Relaxed structures from a DFT study of Ti at the coincidence interface of Cu(111) with O-terminated α-Al2O3(0001)

They can include metastable forms and reference structures, such as a clean host or a free molecule. Learned potentials proposed many of the starting structures, and made any amorphous part.

A slab (Al32Cu89O60Ti, net moment 1.2 μB), relaxed in r2SCAN with the first 33 atoms held:
182
Lattice="8.8491 2.1896 0 -6.3208 6.5688 0 0 0 36.83" pbc="T T F"
Al 1.896 1.819 15.084
Al 6.302 2.927 15.069
Al -1.266 5.081 15.069
Al 3.181 6.208 15.069
Al -0.605 2.545 15.293
Al 3.775 3.622 15.293
Al -3.803 5.859 15.293
Al 0.632 6.928 15.314
O 2.903 0.744 16.211
O 0.462 1.484 16.211
O 2.323 3.228 16.211
O 4.885 2.6 16.274
O -0.275 4.017 16.274
O 6.787 4.305 16.273
O -2.702 4.812 16.273
O 4.131 5.099 16.273
O 3.607 7.599 16.274
O 7.2 1.836 16.356
O 1.787 5.976 16.356
O -0.77 6.404 16.356
Cu 5.689 5.469 17.374
Cu 0.541 5.309 17.663
Cu 2.08 7.659 17.663
Cu -0.724 7.817 17.663
Cu 7.022 3.241 17.867
Cu 3.093 5.428 17.867
Cu -1.898 5.547 17.867
Cu 0.682 1.07 17.967
Cu 3.152 1.141 17.967
Cu -0.692 3.242 17.968
Cu 1.855 3.245 17.967
Cu 4.423 3.349 17.968
Cu -4.363 5.435 17.968
O -3.736 4.314 6.509
O 4.147 5.717 7.13
O -0.131 6.001 7.248
O -0.786 3.372 7.271
O 0.675 1.38 7.35
O 3.118 3.188 7.37
O 1.282 5.568 7.412
O -4.47 6.932 7.357
O 0.824 8.277 7.447
O -1.952 2.455 7.48
O 4.545 2.61 7.471
O -2.952 5.08 7.491
Al 6.328 3.037 8.137
Al -1.273 4.922 8.248
Al 2.825 6.116 8.236
Al 2.046 1.939 8.292
Al 0.49 7.043 8.685
Al -0.566 2.432 8.816
Al -3.875 5.89 8.849
Al 3.879 3.592 8.959
O 0.989 2.909 9.517
O -2.223 6.16 9.513
O 2.163 7.232 9.508
O 5.417 4.006 9.584
O 2.778 4.837 9.555
O 4.5 6.568 9.646
O 5.853 1.597 9.669
O 3.261 2.117 9.692
O 7.696 3.217 9.65
O -1.608 3.738 9.664
O 0.093 5.465 9.653
O 1.495 0.49 9.773
Al -3.138 3.328 10.532
Al 1.253 4.403 10.528
Al -1.889 7.625 10.579
Al 2.51 8.734 10.557
Al 6.321 2.91 10.944
Al -1.233 5.104 10.944
Al 3.187 6.213 10.945
Al 1.891 1.798 11.014
O -2.186 2.271 11.833
O 4.815 2.453 11.842
O 2.251 3.376 11.803
O -0.086 4.032 11.836
O -2.764 4.653 11.818
O 4.327 5.121 11.806
O 1.669 5.742 11.808
O 1.155 8.399 11.837
O 0.366 1.36 11.85
O -0.918 6.633 11.856
O -3.247 7.305 11.861
O 3.487 7.732 11.851
Al -0.64 2.555 12.737
Al 3.795 3.646 12.732
Al -3.796 5.828 12.739
Al 0.637 6.923 12.738
Al 8.843 2.192 13.208
Al 1.269 4.367 13.194
Al 5.692 5.463 13.183
Al -1.899 7.655 13.216
O 3.371 2.294 14.022
O 0.75 2.865 14.023
O -1.605 3.583 14.046
O -4.197 4.47 14.042
O 2.824 4.699 14.037
O -4.758 6.869 14.025
O -1.065 1.185 14.052
O 5.17 3.974 14.05
O 0.236 5.566 14.069
O -2.396 6.143 14.057
O 2.011 7.26 14.078
O -0.345 7.956 14.079
Cu 0.632 6.925 19.708
Cu -1.931 2.523 19.893
Cu 5.696 2.53 19.898
Cu 8.218 2.515 19.904
Cu -3.123 4.721 19.897
Cu -0.62 4.752 19.901
Cu 1.866 4.752 19.907
Cu 4.419 4.778 19.895
Cu -1.867 6.946 19.905
Cu 3.14 6.929 19.899
Cu 0.617 2.539 19.976
Cu 3.159 2.566 19.979
Cu -4.409 6.921 19.977
Cu 6.943 1.793 21.94
Cu -0.614 6.192 21.947
Cu 1.881 6.207 21.947
Cu -0.649 1.797 21.983
Cu 1.895 1.817 22.016
Cu 4.428 1.812 21.989
Cu -1.889 3.988 21.96
Cu 0.632 4.006 21.994
Cu 3.153 4.027 21.992
Cu 5.672 4 21.957
Cu -5.694 6.189 21.983
Cu -3.137 6.187 21.983
Cu 4.426 6.204 21.959
Cu 0.625 1.077 24.039
Cu 3.162 1.075 24.043
Cu -0.634 3.26 24.041
Cu 4.42 3.269 24.042
Cu 6.936 3.262 24.022
Cu -1.892 5.443 24.03
Cu -4.428 5.461 24.027
Cu 0.63 5.457 24.045
Cu 3.148 5.474 24.04
Cu 5.676 5.454 24.024
Cu -0.636 7.634 24.035
Cu 1.881 7.651 24.031
Cu 1.9 3.274 24.06
Cu -1.92 2.542 26.084
Cu 0.642 2.542 26.105
Cu 3.177 2.52 26.111
Cu 5.692 2.52 26.094
Cu 8.214 2.561 26.087
Cu -3.195 4.719 26.088
Cu -0.647 4.716 26.108
Cu 1.891 4.722 26.125
Cu 4.397 4.722 26.102
Cu -4.427 6.917 26.087
Cu -1.906 6.888 26.095
Cu 0.631 6.913 26.108
Cu 3.143 6.936 26.1
Cu -0.662 1.905 28.132
Cu -2.003 4.033 28.15
Cu 5.651 3.958 28.125
Cu 4.495 1.724 28.16
Cu 1.917 1.786 28.157
Cu 7.052 1.823 28.154
Cu 3.118 3.893 28.191
Cu 0.576 4.019 28.194
Cu 4.335 6.141 28.167
Cu -3.205 6.154 28.167
Cu -0.604 6.185 28.172
Cu 1.908 6.157 28.183
Cu -5.685 6.257 28.156
Cu 1.351 2.93 30.237
Cu -1.052 3.487 30.243
Cu -3.474 4.52 30.247
Cu -1.909 6.485 30.22
Cu -4.372 7.003 30.222
Cu 2.729 7.331 30.231
Cu -0.599 0.929 30.277
Cu 6.165 1.628 30.317
Cu 3.768 2.466 30.291
Cu 3.385 4.976 30.284
Ti 0.684 5.572 30.356
Cu 5.816 4.149 30.459

A slab (Al32Cu89O60Ti, net moment 2.7 μB), relaxed in r2SCAN with the first 33 atoms held:
182
Lattice="8.8491 2.1896 0 -6.3208 6.5688 0 0 0 36.83" pbc="T T F"
Al 1.896 1.819 15.084
Al 6.302 2.927 15.069
Al -1.266 5.081 15.069
Al 3.181 6.208 15.069
Al -0.605 2.545 15.293
Al 3.775 3.622 15.293
Al -3.803 5.859 15.293
Al 0.632 6.928 15.314
O 2.903 0.744 16.211
O 0.462 1.484 16.211
O 2.323 3.228 16.211
O 4.885 2.6 16.274
O -0.275 4.017 16.274
O 6.787 4.305 16.273
O -2.702 4.812 16.273
O 4.131 5.099 16.273
O 3.607 7.599 16.274
O 7.2 1.836 16.356
O 1.787 5.976 16.356
O -0.77 6.404 16.356
Cu 5.689 5.469 17.374
Cu 0.541 5.309 17.663
Cu 2.08 7.659 17.663
Cu -0.724 7.817 17.663
Cu 7.022 3.241 17.867
Cu 3.093 5.428 17.867
Cu -1.898 5.547 17.867
Cu 0.682 1.07 17.967
Cu 3.152 1.141 17.967
Cu -0.692 3.242 17.968
Cu 1.855 3.245 17.967
Cu 4.423 3.349 17.968
Cu -4.363 5.435 17.968
O -3.738 4.312 6.511
O 4.147 5.713 7.134
O -0.135 6.003 7.249
O -0.786 3.373 7.271
O 0.675 1.379 7.351
O 3.117 3.186 7.369
O 1.279 5.569 7.408
O -4.471 6.93 7.357
O 0.823 8.277 7.447
O -1.951 2.454 7.479
O 4.545 2.609 7.471
O -2.954 5.078 7.492
Al 6.329 3.039 8.138
Al -1.275 4.922 8.248
Al 2.82 6.115 8.234
Al 2.046 1.937 8.293
Al 0.488 7.043 8.686
Al -0.565 2.432 8.816
Al -3.876 5.889 8.85
Al 3.879 3.592 8.958
O 0.989 2.909 9.517
O -2.224 6.16 9.512
O 2.163 7.232 9.506
O 7.696 3.217 9.65
O 5.417 4.006 9.584
O 2.777 4.837 9.554
O 4.501 6.568 9.649
O 5.853 1.597 9.67
O 3.262 2.118 9.692
O -1.608 3.737 9.664
O 0.093 5.465 9.653
O 1.495 0.49 9.773
Al -3.138 3.328 10.533
Al 1.253 4.403 10.528
Al -1.89 7.625 10.579
Al 2.51 8.734 10.557
Al 6.321 2.91 10.944
Al -1.233 5.104 10.944
Al 3.187 6.213 10.944
Al 1.891 1.798 11.014
O -2.186 2.271 11.834
O 4.815 2.453 11.842
O 2.251 3.376 11.804
O -0.086 4.032 11.836
O -2.764 4.652 11.819
O 4.327 5.12 11.807
O 1.669 5.742 11.808
O 1.155 8.399 11.836
O 0.366 1.36 11.85
O -0.918 6.633 11.856
O -3.247 7.305 11.861
O 3.487 7.732 11.851
Al -0.64 2.555 12.737
Al 3.795 3.646 12.732
Al -3.796 5.828 12.739
Al 0.637 6.923 12.738
Al 8.843 2.192 13.208
Al 1.27 4.367 13.194
Al 5.692 5.463 13.183
Al -1.899 7.655 13.216
O 3.371 2.294 14.022
O 0.75 2.865 14.023
O -1.605 3.583 14.047
O -4.197 4.47 14.043
O 2.824 4.699 14.037
O -4.758 6.869 14.025
O -1.065 1.185 14.052
O 5.17 3.974 14.051
O 0.236 5.565 14.07
O -2.396 6.143 14.057
O 2.011 7.26 14.078
O -0.344 7.956 14.079
Cu 0.632 6.926 19.709
Cu -1.929 2.522 19.895
Cu 5.695 2.529 19.899
Cu 8.22 2.514 19.904
Cu -3.122 4.721 19.894
Cu -0.619 4.751 19.902
Cu 1.867 4.753 19.907
Cu 4.419 4.779 19.895
Cu -1.869 6.945 19.905
Cu 3.141 6.93 19.9
Cu 0.619 2.537 19.978
Cu 3.159 2.566 19.976
Cu -4.408 6.921 19.976
Cu 6.943 1.795 21.94
Cu -0.616 6.193 21.947
Cu 1.882 6.209 21.946
Cu -0.647 1.796 21.987
Cu 1.897 1.813 22.018
Cu 4.425 1.81 21.989
Cu -1.889 3.988 21.959
Cu 0.633 4.005 21.994
Cu 3.154 4.025 21.986
Cu 5.673 3.999 21.955
Cu -5.692 6.191 21.987
Cu -3.14 6.185 21.985
Cu 4.43 6.206 21.96
Cu -0.635 3.263 24.042
Cu 4.421 3.268 24.036
Cu 6.937 3.264 24.026
Cu -1.894 5.442 24.028
Cu -4.432 5.458 24.038
Cu 0.632 5.46 24.04
Cu 3.151 5.469 24.029
Cu 5.68 5.452 24.025
Cu -0.635 7.639 24.034
Cu 1.881 7.655 24.03
Cu 0.627 1.08 24.052
Cu 3.162 1.067 24.051
Cu 1.902 3.271 24.051
Cu -1.906 2.545 26.098
Cu 0.643 2.548 26.107
Cu 3.176 2.512 26.098
Cu 5.691 2.528 26.101
Cu 8.211 2.563 26.095
Cu -3.193 4.714 26.086
Cu -0.648 4.727 26.107
Cu 1.892 4.715 26.108
Cu 4.405 4.719 26.095
Cu -4.433 6.911 26.108
Cu -1.897 6.886 26.1
Cu 0.633 6.922 26.109
Cu 3.129 6.925 26.095
Cu 5.677 3.996 28.133
Cu 4.492 1.732 28.157
Cu 1.921 1.777 28.181
Cu 7.031 1.846 28.162
Cu -0.624 1.899 28.162
Cu 3.143 3.884 28.155
Cu -1.993 4.049 28.154
Cu 0.573 4.012 28.168
Cu 1.884 6.12 28.167
Cu 4.313 6.149 28.151
Cu -5.706 6.214 28.177
Cu -3.207 6.157 28.174
Cu -0.597 6.206 28.169
Cu 1.329 2.998 30.229
Cu 0.612 5.433 30.222
Cu -1.855 5.997 30.225
Cu 2.338 7.29 30.227
Cu -0.828 0.881 30.283
Cu 3.692 2.392 30.276
Cu -1.118 3.423 30.267
Cu -3.566 4.262 30.279
Cu 3.204 4.953 30.264
Ti -4.444 6.885 30.349
Cu -0.276 7.926 30.264
Cu 5.659 3.961 30.484

A slab (Al32Cu90O60), relaxed in r2SCAN with the first 33 atoms held:
182
Lattice="8.8491 2.1896 0 -6.3208 6.5688 0 0 0 36.83" pbc="T T F"
Al 1.896 1.819 15.084
Al 6.302 2.927 15.069
Al -1.266 5.081 15.069
Al 3.181 6.208 15.069
Al -0.605 2.545 15.293
Al 3.775 3.622 15.293
Al -3.803 5.859 15.293
Al 0.632 6.928 15.314
O 2.903 0.744 16.211
O 0.462 1.484 16.211
O 2.323 3.228 16.211
O 4.885 2.6 16.274
O -0.275 4.017 16.274
O 6.787 4.305 16.273
O -2.702 4.812 16.273
O 4.131 5.099 16.273
O 3.607 7.599 16.274
O 7.2 1.836 16.356
O 1.787 5.976 16.356
O -0.77 6.404 16.356
Cu 5.689 5.469 17.374
Cu 0.541 5.309 17.663
Cu 2.08 7.659 17.663
Cu -0.724 7.817 17.663
Cu 7.022 3.241 17.867
Cu 3.093 5.428 17.867
Cu -1.898 5.547 17.867
Cu 0.682 1.07 17.967
Cu 3.152 1.141 17.967
Cu -0.692 3.242 17.968
Cu 1.855 3.245 17.967
Cu 4.423 3.349 17.968
Cu -4.363 5.435 17.968
O -3.718 4.334 6.498
O 4.138 5.764 7.091
O -0.111 5.978 7.245
O 0.677 1.385 7.349
O -0.789 3.369 7.272
O 3.118 3.211 7.376
O 1.3 5.551 7.428
O -4.463 6.942 7.357
O 0.825 8.274 7.449
O -1.96 2.46 7.487
O 4.543 2.614 7.468
O -2.943 5.09 7.49
Al 6.335 3.03 8.122
Al 2.841 6.123 8.248
Al 2.048 1.954 8.284
Al -1.261 4.922 8.252
Al 0.494 7.05 8.675
Al -0.567 2.43 8.819
Al -3.872 5.898 8.849
Al 3.883 3.585 8.969
O 0.989 2.91 9.516
O -2.222 6.159 9.515
O 2.163 7.228 9.52
O 5.421 4.006 9.583
O 2.784 4.835 9.562
O 4.498 6.565 9.631
O 5.855 1.594 9.674
O 3.26 2.112 9.69
O 7.698 3.22 9.659
O -1.606 3.739 9.665
O 0.093 5.467 9.655
O 1.493 0.487 9.776
Al -3.138 3.328 10.529
Al 1.254 4.404 10.527
Al -1.887 7.624 10.58
Al 2.509 8.733 10.559
Al 6.323 2.909 10.941
Al -1.232 5.105 10.945
Al 3.184 6.213 10.945
Al 1.89 1.796 11.012
O -2.187 2.271 11.835
O 4.815 2.453 11.843
O 2.251 3.375 11.804
O -0.086 4.031 11.837
O -2.766 4.653 11.816
O 4.327 5.122 11.806
O 1.668 5.741 11.812
O 1.156 8.4 11.842
O 0.368 1.359 11.855
O -0.919 6.632 11.86
O -3.247 7.306 11.862
O 3.488 7.73 11.853
Al -0.641 2.555 12.737
Al 3.795 3.647 12.731
Al -3.795 5.828 12.739
Al 0.637 6.923 12.738
Al 8.843 2.192 13.208
Al 1.269 4.367 13.193
Al 5.692 5.463 13.181
Al -1.899 7.656 13.216
O 3.371 2.294 14.024
O 0.75 2.866 14.025
O -1.606 3.583 14.047
O -4.197 4.47 14.043
O 2.824 4.699 14.038
O -4.758 6.869 14.027
O -1.065 1.185 14.055
O 5.17 3.974 14.052
O 0.236 5.565 14.072
O -2.396 6.144 14.059
O 2.011 7.26 14.08
O -0.345 7.955 14.082
Cu 0.63 6.929 19.707
Cu -1.93 2.525 19.894
Cu 5.695 2.531 19.898
Cu 8.219 2.517 19.905
Cu -3.122 4.723 19.896
Cu -0.621 4.754 19.902
Cu 1.865 4.755 19.904
Cu 4.419 4.782 19.892
Cu -1.869 6.947 19.905
Cu 3.14 6.932 19.899
Cu 0.618 2.54 19.978
Cu 3.157 2.568 19.976
Cu -4.408 6.922 19.978
Cu 6.94 1.798 21.939
Cu -0.619 6.197 21.947
Cu 1.877 6.213 21.941
Cu -0.648 1.801 21.986
Cu 1.894 1.817 22.018
Cu 4.422 1.813 21.985
Cu -1.89 3.991 21.963
Cu 0.629 4.011 21.993
Cu 3.149 4.029 21.981
Cu 5.671 4.003 21.953
Cu -5.695 6.193 21.989
Cu -3.141 6.186 21.987
Cu 4.426 6.207 21.957
Cu 3.157 1.071 24.046
Cu -0.632 3.271 24.048
Cu 4.411 3.276 24.026
Cu 6.938 3.273 24.021
Cu -1.896 5.449 24.039
Cu -4.434 5.459 24.038
Cu 0.621 5.473 24.043
Cu 3.139 5.479 24.021
Cu 5.678 5.461 24.025
Cu -0.643 7.649 24.032
Cu 1.875 7.662 24.031
Cu 0.626 1.084 24.052
Cu 1.893 3.28 24.052
Cu 0.643 2.535 26.121
Cu 3.162 2.512 26.087
Cu -1.902 2.557 26.09
Cu 5.689 2.558 26.076
Cu 8.213 2.561 26.096
Cu -3.191 4.715 26.105
Cu -0.643 4.728 26.126
Cu 1.868 4.731 26.103
Cu 4.382 4.735 26.069
Cu -4.432 6.899 26.105
Cu -1.898 6.897 26.103
Cu 0.613 6.94 26.113
Cu 3.12 6.928 26.093
Cu 4.522 1.797 28.117
Cu 3.1 3.897 28.113
Cu 5.624 4.086 28.096
Cu 1.94 1.724 28.177
Cu -0.658 1.861 28.164
Cu 6.987 1.9 28.163
Cu 0.59 3.946 28.19
Cu -1.965 4.049 28.182
Cu -5.714 6.193 28.179
Cu -3.152 6.168 28.166
Cu -0.593 6.192 28.19
Cu 1.843 6.15 28.168
Cu 4.291 6.176 28.155
Cu -0.537 0.62 30.221
Cu -1.034 3.226 30.234
Cu 0.774 5.227 30.23
Cu -1.827 5.792 30.228
Cu -4.337 6.683 30.22
Cu 2.811 6.967 30.217
Cu -0.062 7.604 30.241
Cu 3.768 1.919 30.319
Cu 1.411 2.751 30.251
Cu 5.86 3.516 30.343
Cu -3.479 3.92 30.251
Cu 3.402 4.524 30.335

A slab (Al32Cu89O60Ti, net moment 0.2 μB), relaxed in r2SCAN with the first 33 atoms held:
182
Lattice="8.8491 2.1896 0 -6.3208 6.5688 0 0 0 36.83" pbc="T T F"
Al 1.896 1.819 15.084
Al 6.302 2.927 15.069
Al -1.266 5.081 15.069
Al 3.181 6.208 15.069
Al -0.605 2.545 15.293
Al 3.775 3.622 15.293
Al -3.803 5.859 15.293
Al 0.632 6.928 15.314
O 2.903 0.744 16.211
O 0.462 1.484 16.211
O 2.323 3.228 16.211
O 4.885 2.6 16.274
O -0.275 4.017 16.274
O 6.787 4.305 16.273
O -2.702 4.812 16.273
O 4.131 5.099 16.273
O 3.607 7.599 16.274
O 7.2 1.836 16.356
O 1.787 5.976 16.356
O -0.77 6.404 16.356
Cu 5.689 5.469 17.374
Cu 0.541 5.309 17.663
Cu 2.08 7.659 17.663
Cu -0.724 7.817 17.663
Cu 7.022 3.241 17.867
Cu 3.093 5.428 17.867
Cu -1.898 5.547 17.867
Cu 0.682 1.07 17.967
Cu 3.152 1.141 17.967
Cu -0.692 3.242 17.968
Cu 1.855 3.245 17.967
Cu 4.423 3.349 17.968
Cu -4.363 5.435 17.968
O -3.736 4.316 6.509
O 4.147 5.717 7.13
O -0.132 6.002 7.248
O -0.786 3.373 7.271
O 0.675 1.38 7.35
O 3.117 3.188 7.37
O 1.282 5.568 7.411
O -4.47 6.932 7.357
O 0.824 8.277 7.447
O -1.951 2.455 7.48
O 4.545 2.61 7.471
O -2.952 5.08 7.491
Al 6.329 3.038 8.136
Al -1.273 4.922 8.248
Al 2.823 6.116 8.235
Al 2.046 1.939 8.292
Al 0.489 7.043 8.685
Al -0.565 2.433 8.816
Al -3.875 5.89 8.849
Al 3.879 3.592 8.959
O 0.989 2.909 9.517
O -2.223 6.16 9.512
O 2.163 7.232 9.507
O 5.417 4.006 9.584
O 2.778 4.837 9.555
O 4.5 6.568 9.646
O 5.853 1.597 9.669
O 3.261 2.117 9.691
O 7.696 3.217 9.65
O -1.608 3.738 9.664
O 0.093 5.466 9.652
O 1.494 0.49 9.773
Al -3.138 3.328 10.532
Al 1.253 4.403 10.528
Al -1.889 7.625 10.579
Al 2.51 8.734 10.557
Al 6.321 2.91 10.944
Al -1.233 5.104 10.944
Al 3.187 6.213 10.944
Al 1.891 1.798 11.013
O -2.186 2.271 11.833
O 4.815 2.453 11.842
O 2.251 3.376 11.803
O -0.086 4.032 11.836
O -2.764 4.653 11.818
O 4.327 5.121 11.806
O 1.669 5.742 11.808
O 1.155 8.399 11.836
O 0.366 1.36 11.85
O -0.918 6.633 11.856
O -3.247 7.305 11.861
O 3.487 7.732 11.85
Al -0.64 2.555 12.737
Al 3.795 3.646 12.732
Al -3.796 5.828 12.739
Al 0.637 6.923 12.738
Al 8.843 2.192 13.208
Al 1.269 4.367 13.194
Al 5.692 5.463 13.183
Al -1.899 7.655 13.216
O 3.371 2.294 14.022
O 0.75 2.865 14.023
O -1.605 3.583 14.046
O -4.197 4.47 14.042
O 2.825 4.699 14.036
O -4.758 6.869 14.025
O -1.065 1.185 14.052
O 5.17 3.974 14.05
O 0.236 5.565 14.069
O -2.396 6.143 14.057
O 2.011 7.26 14.078
O -0.344 7.956 14.079
Cu 0.635 6.927 19.708
Cu -1.932 2.521 19.896
Cu 5.698 2.528 19.901
Cu 8.221 2.518 19.906
Cu -3.123 4.719 19.89
Cu -0.619 4.751 19.899
Cu 1.868 4.752 19.91
Cu 4.417 4.775 19.898
Cu -1.865 6.946 19.9
Cu 3.141 6.93 19.9
Cu 0.617 2.54 19.979
Cu 3.16 2.566 19.977
Cu -4.408 6.923 19.974
Cu 6.955 1.799 21.947
Cu -0.606 6.198 21.936
Cu -0.656 1.804 21.991
Cu 1.892 1.818 22.014
Cu 4.431 1.808 21.987
Cu -1.892 3.99 21.956
Cu 0.628 4.009 21.999
Cu 3.153 4.02 21.997
Cu 5.672 3.991 21.964
Cu -5.69 6.197 21.985
Cu -3.137 6.187 21.971
Cu 1.89 6.21 21.952
Cu 4.429 6.202 21.955
Cu 0.603 1.097 24.041
Cu 3.155 1.079 24.027
Cu 5.68 5.433 24.016
Cu -4.424 5.455 24.013
Cu -1.88 5.458 24.002
Cu 0.642 5.472 24.041
Cu 3.162 5.459 24.039
Cu -0.608 7.65 24.023
Cu 1.907 7.655 24.049
Cu -0.65 3.277 24.057
Cu 1.882 3.274 24.063
Cu 4.414 3.252 24.056
Cu 6.939 3.261 24.056
Cu -3.141 4.686 26.012
Cu -4.478 6.921 26.026
Cu -1.873 6.949 26.024
Cu -1.904 2.538 26.137
Cu 3.115 2.525 26.12
Cu 5.678 2.531 26.142
Cu 8.212 2.534 26.144
Cu 0.595 2.558 26.136
Cu 1.895 4.729 26.118
Cu 4.417 4.69 26.121
Cu -0.621 4.766 26.109
Cu 0.661 6.932 26.128
Cu 3.186 6.889 26.11
Cu -3.173 6.178 27.888
Cu 1.781 1.698 28.171
Cu -0.656 1.775 28.216
Cu 4.283 1.84 28.192
Cu 6.927 1.825 28.214
Cu 0.637 4.024 28.201
Cu 3.125 3.985 28.199
Cu 5.714 3.991 28.211
Cu -1.802 4.087 28.178
Cu -5.669 6.043 28.189
Cu 4.564 6.139 28.157
Cu 1.912 6.154 28.197
Cu -0.679 6.323 28.166
Cu 0.609 0.512 30.301
Cu 5.234 1.372 30.295
Cu 2.633 2.269 30.293
Cu -0.006 2.903 30.282
Cu 6.958 3.254 30.271
Cu -2.655 3.497 30.29
Cu 4.424 3.96 30.28
Cu 1.902 4.718 30.262
Cu -0.58 5.3 30.287
Ti -3.148 6.173 30.254
Cu 3.656 6.572 30.287
Cu 1.297 7.284 30.28

A slab (Al32Cu90O60), relaxed in r2SCAN with the first 33 atoms held:
182
Lattice="8.8491 2.1896 0 -6.3208 6.5688 0 0 0 36.83" pbc="T T F"
Al 1.896 1.819 15.084
Al 6.302 2.927 15.069
Al -1.266 5.081 15.069
Al 3.181 6.208 15.069
Al -0.605 2.545 15.293
Al 3.775 3.622 15.293
Al -3.803 5.859 15.293
Al 0.632 6.928 15.314
O 2.903 0.744 16.211
O 0.462 1.484 16.211
O 2.323 3.228 16.211
O 4.885 2.6 16.274
O -0.275 4.017 16.274
O 6.787 4.305 16.273
O -2.702 4.812 16.273
O 4.131 5.099 16.273
O 3.607 7.599 16.274
O 7.2 1.836 16.356
O 1.787 5.976 16.356
O -0.77 6.404 16.356
Cu 5.689 5.469 17.374
Cu 0.541 5.309 17.663
Cu 2.08 7.659 17.663
Cu -0.724 7.817 17.663
Cu 7.022 3.241 17.867
Cu 3.093 5.428 17.867
Cu -1.898 5.547 17.867
Cu 0.682 1.07 17.967
Cu 3.152 1.141 17.967
Cu -0.692 3.242 17.968
Cu 1.855 3.245 17.967
Cu 4.423 3.349 17.968
Cu -4.363 5.435 17.968
O -3.719 4.333 6.499
O 4.138 5.761 7.093
O -0.112 5.979 7.246
O 0.678 1.384 7.349
O -0.788 3.369 7.273
O 3.117 3.21 7.376
O 1.299 5.552 7.426
O -4.463 6.941 7.357
O 0.824 8.275 7.449
O -1.959 2.461 7.488
O 4.543 2.614 7.469
O -2.944 5.089 7.49
Al 6.335 3.031 8.122
Al 2.839 6.122 8.248
Al 2.048 1.953 8.284
Al -1.262 4.922 8.252
Al 0.494 7.05 8.675
Al -0.567 2.43 8.82
Al -3.872 5.898 8.85
Al 3.883 3.585 8.968
O 0.989 2.91 9.517
O -2.222 6.159 9.516
O 2.163 7.228 9.519
O 5.42 4.006 9.583
O 2.784 4.835 9.562
O 4.498 6.565 9.632
O 5.855 1.594 9.675
O 3.26 2.112 9.691
O 7.698 3.22 9.66
O -1.607 3.739 9.666
O 0.093 5.467 9.655
O 1.493 0.487 9.776
Al -3.138 3.327 10.53
Al 1.254 4.404 10.527
Al -1.887 7.624 10.581
Al 2.509 8.733 10.559
Al 6.323 2.909 10.941
Al -1.232 5.105 10.945
Al 3.185 6.213 10.945
Al 1.89 1.796 11.012
O 4.815 2.453 11.843
O 2.251 3.375 11.804
O -0.086 4.031 11.837
O 6.662 4.461 11.836
O -2.766 4.653 11.817
O 4.327 5.122 11.806
O 1.669 5.741 11.812
O 1.156 8.4 11.842
O 0.368 1.359 11.855
O -0.919 6.632 11.86
O -3.247 7.306 11.862
O 3.488 7.73 11.853
Al -0.641 2.555 12.737
Al 3.795 3.647 12.731
Al -3.796 5.828 12.739
Al 0.637 6.923 12.738
Al 8.843 2.192 13.208
Al 1.269 4.367 13.193
Al 5.692 5.463 13.181
Al -1.899 7.656 13.216
O 3.371 2.294 14.024
O 0.75 2.866 14.025
O -1.606 3.583 14.047
O -4.197 4.47 14.044
O 2.824 4.699 14.038
O -4.758 6.869 14.027
O -1.065 1.185 14.055
O 5.17 3.974 14.052
O 0.236 5.565 14.072
O -2.396 6.144 14.059
O 2.011 7.26 14.08
O -0.345 7.955 14.082
Cu 0.633 6.926 19.708
Cu -1.93 2.521 19.895
Cu 5.696 2.529 19.902
Cu 8.22 2.514 19.904
Cu -3.121 4.72 19.892
Cu 1.868 4.75 19.905
Cu -0.619 4.752 19.9
Cu 4.42 4.777 19.895
Cu -1.866 6.946 19.905
Cu 3.142 6.929 19.897
Cu 0.619 2.536 19.978
Cu 3.16 2.563 19.978
Cu -4.407 6.92 19.975
Cu 6.946 1.794 21.944
Cu -0.609 6.195 21.943
Cu 1.886 6.206 21.939
Cu -0.651 1.794 21.986
Cu 1.896 1.808 22.018
Cu 4.428 1.807 21.994
Cu -1.888 3.989 21.957
Cu 0.632 4.003 21.99
Cu 3.153 4.018 21.987
Cu 5.671 3.998 21.963
Cu -5.691 6.189 21.983
Cu -3.136 6.184 21.982
Cu 4.43 6.202 21.954
Cu 0.615 1.076 24.045
Cu -0.64 3.267 24.038
Cu 4.414 3.261 24.049
Cu 6.931 3.266 24.037
Cu -4.424 5.459 24.025
Cu -1.88 5.458 24.023
Cu 0.642 5.46 24.032
Cu 3.158 5.461 24.021
Cu 5.683 5.46 24.026
Cu -0.626 7.642 24.043
Cu 1.889 7.649 24.029
Cu 3.161 1.069 24.054
Cu 1.892 3.262 24.052
Cu 0.604 2.532 26.104
Cu 3.141 2.513 26.123
Cu 5.68 2.53 26.125
Cu 8.184 2.532 26.097
Cu -1.909 2.554 26.105
Cu -3.145 4.748 26.072
Cu -0.617 4.734 26.097
Cu 1.904 4.697 26.096
Cu 4.429 4.711 26.091
Cu -4.459 6.913 26.087
Cu -1.889 6.922 26.108
Cu 0.648 6.9 26.11
Cu 3.163 6.891 26.072
Cu -5.769 6.095 28.107
Cu 4.517 6.192 28.096
Cu -3.23 6.275 28.122
Cu 6.92 1.725 28.187
Cu -0.684 1.776 28.166
Cu 1.787 1.793 28.174
Cu 4.391 1.835 28.193
Cu 0.631 3.974 28.18
Cu 3.215 3.971 28.166
Cu 5.741 3.997 28.181
Cu -1.866 4.084 28.165
Cu 1.952 6.075 28.156
Cu -0.644 6.201 28.168
Cu 2.937 1.607 30.242
Cu 0.37 2.478 30.222
Cu 7.221 2.936 30.234
Cu -2.421 3.098 30.248
Cu 4.576 3.512 30.23
Cu 2.05 4.403 30.22
Cu -0.439 4.921 30.219
Cu -0.925 7.547 30.229
Cu -2.872 5.568 30.315
Cu 3.894 6.125 30.339
Cu -5.295 6.565 30.338
Cu 1.538 7.06 30.253
